Relaxed point defects in SiTeS (P21/c)

Each is one defect in a periodic cell, named by the atoms that it adds and removes. Nearby atoms may have rearranged, and its site needn't be the most stable one. Unless it was free, the lattice is the bulk crystal's, which may come from another functional.

One S vacancy (S23Si24Te24), relaxed in r2SCAN+D4:
71
Lattice="-12.7608 0 -5.1327 9.6918 7.7205 -6.9023 6.6228 0 -18.9373" pbc="T T T"
Si 8.113 6.769 -25.997
Te 6.793 4.751 -25.346
S 10.125 6.807 -25.257
Te -0.601 4.766 -24.775
S 2.705 6.909 -24.722
Si 7.08 4.787 -22.844
Te 13.181 6.792 -22.825
Si -0.387 4.854 -22.268
S 6.468 2.869 -22.11
S 9.101 4.785 -22.125
Te 5.687 6.727 -22.109
S -1.076 2.96 -21.534
S 1.603 4.812 -21.468
Te 2.256 0.915 -21.366
Si 8.479 2.878 -21.365
Te -5.256 1.138 -20.847
Si 0.911 2.919 -20.731
Si 13.451 6.796 -20.317
Si 6.004 6.654 -19.608
Si -1.495 6.761 -19.114
S 5.29 0.937 -18.984
Te 8.711 2.944 -18.862
Te 4.73 4.603 -18.941
S 8.016 6.752 -18.873
Te -2.896 4.784 -18.494
S 0.518 6.778 -18.366
S -2.251 0.932 -18.325
Si 7.29 0.995 -18.217
Te 1.103 2.98 -18.225
Si -0.237 0.972 -17.584
Te 11.037 6.863 -16.488
Si 4.815 4.572 -16.417
Si -2.66 4.814 -15.98
S 3.849 2.756 -15.768
Te 3.699 6.746 -15.846
S -3.338 2.917 -15.238
S -0.663 4.767 -15.198
Te 0.003 0.872 -15.081
Si 5.897 2.977 -15.148
Te -7.385 1 -14.579
Si -1.342 2.876 -14.447
Si 3.777 6.738 -13.336
S 3.038 0.948 -12.658
Te 6.303 3.13 -12.656
Te 2.333 4.798 -12.715
S 5.764 6.772 -12.527
Te -5.079 4.74 -12.152
S -4.387 0.829 -11.98
S -1.743 6.792 -11.998
Si 5.055 1.072 -11.944
Te -1.098 2.959 -11.939
Si -2.374 0.925 -11.243
Si -9.822 0.954 -10.7
Si 2.585 4.858 -10.212
Te 8.793 6.829 -10.169
Si -4.834 4.798 -9.641
Te 1.228 6.853 -9.559
S 1.962 2.949 -9.456
S 4.594 4.86 -9.462
S -5.463 2.89 -8.884
S -2.836 4.805 -8.861
Te -2.084 0.911 -8.739
Si 3.979 2.943 -8.726
Te -9.543 0.882 -8.2
Si -3.465 2.898 -8.102
Si 9.028 6.747 -7.663
S 0.926 0.932 -6.305
Te 4.266 2.967 -6.223
S -6.572 0.938 -5.739
Te -3.226 2.969 -5.592
Si -4.584 0.975 -4.935

One Te vacancy (S24Si24Te23), relaxed in r2SCAN+D4:
71
Lattice="-12.7608 0 -5.1327 9.6918 7.7205 -6.9023 6.6228 0 -18.9373" pbc="T T T"
Si 8.204 6.717 -26.014
Te 6.872 4.712 -25.357
Si 0.619 6.632 -25.387
S 10.192 6.785 -25.209
Te -0.854 4.725 -24.756
S 2.584 6.469 -24.575
Si 7.076 4.821 -22.851
Te 13.287 6.838 -22.756
Si -0.527 4.799 -22.258
Te 5.756 6.862 -22.256
S 6.375 2.94 -22.095
S 9.066 4.761 -22.064
S -1.193 2.907 -21.5
S 1.492 4.748 -21.548
Te 2.197 0.869 -21.369
Si 8.36 2.886 -21.285
Si 0.825 2.869 -20.764
Si 5.94 6.825 -19.736
Te 4.472 4.893 -19.141
S 7.938 6.82 -18.956
S 4.967 1.141 -18.942
Te 8.433 3.125 -18.772
S -2.189 0.896 -18.4
Te 1.074 3.002 -18.269
Te -2.955 4.918 -18.317
S 0.503 6.805 -18.332
Si 6.792 1.428 -17.831
Si -0.202 0.966 -17.599
Si -7.536 0.792 -17.191
Si 4.776 4.808 -16.637
Te 10.967 6.841 -16.437
S 4.03 2.915 -15.956
S 6.805 4.614 -15.988
Te 3.554 6.839 -15.881
Si -2.584 4.946 -15.821
Si 6.139 2.561 -15.707
Te 0.03 0.908 -15.09
S -3.283 3.04 -15.128
S -0.554 4.821 -15.14
Te -7.171 1.004 -14.692
Si -1.263 2.935 -14.407
Si 11.247 6.812 -13.927
Si 3.805 6.693 -13.381
Te 6.819 2.321 -13.255
Te 2.505 4.658 -12.749
S 3.167 0.872 -12.644
S 5.796 6.729 -12.587
S -4.38 1.009 -12.065
Te -5.041 4.829 -12.102
Te -0.997 2.984 -11.9
Si -2.385 0.995 -11.277
S -2.104 7.162 -11.244
Si -9.801 0.998 -10.675
Si 2.713 4.792 -10.244
Te 8.98 7.011 -9.917
Si -4.8 4.8 -9.598
Te 1.324 6.759 -9.581
S 2.097 2.881 -9.485
S 4.724 4.812 -9.505
Te -2.16 0.85 -8.77
S -5.498 2.922 -8.841
Si 4.122 2.884 -8.787
S -2.799 4.732 -8.835
Te -9.571 0.955 -8.149
Si -3.49 2.851 -8.08
Si 8.934 6.967 -7.382
S 0.951 1.013 -6.289
Te 4.396 2.914 -6.272
S -6.58 0.861 -5.734
Te -3.243 2.897 -5.576
Si -4.59 0.898 -4.94
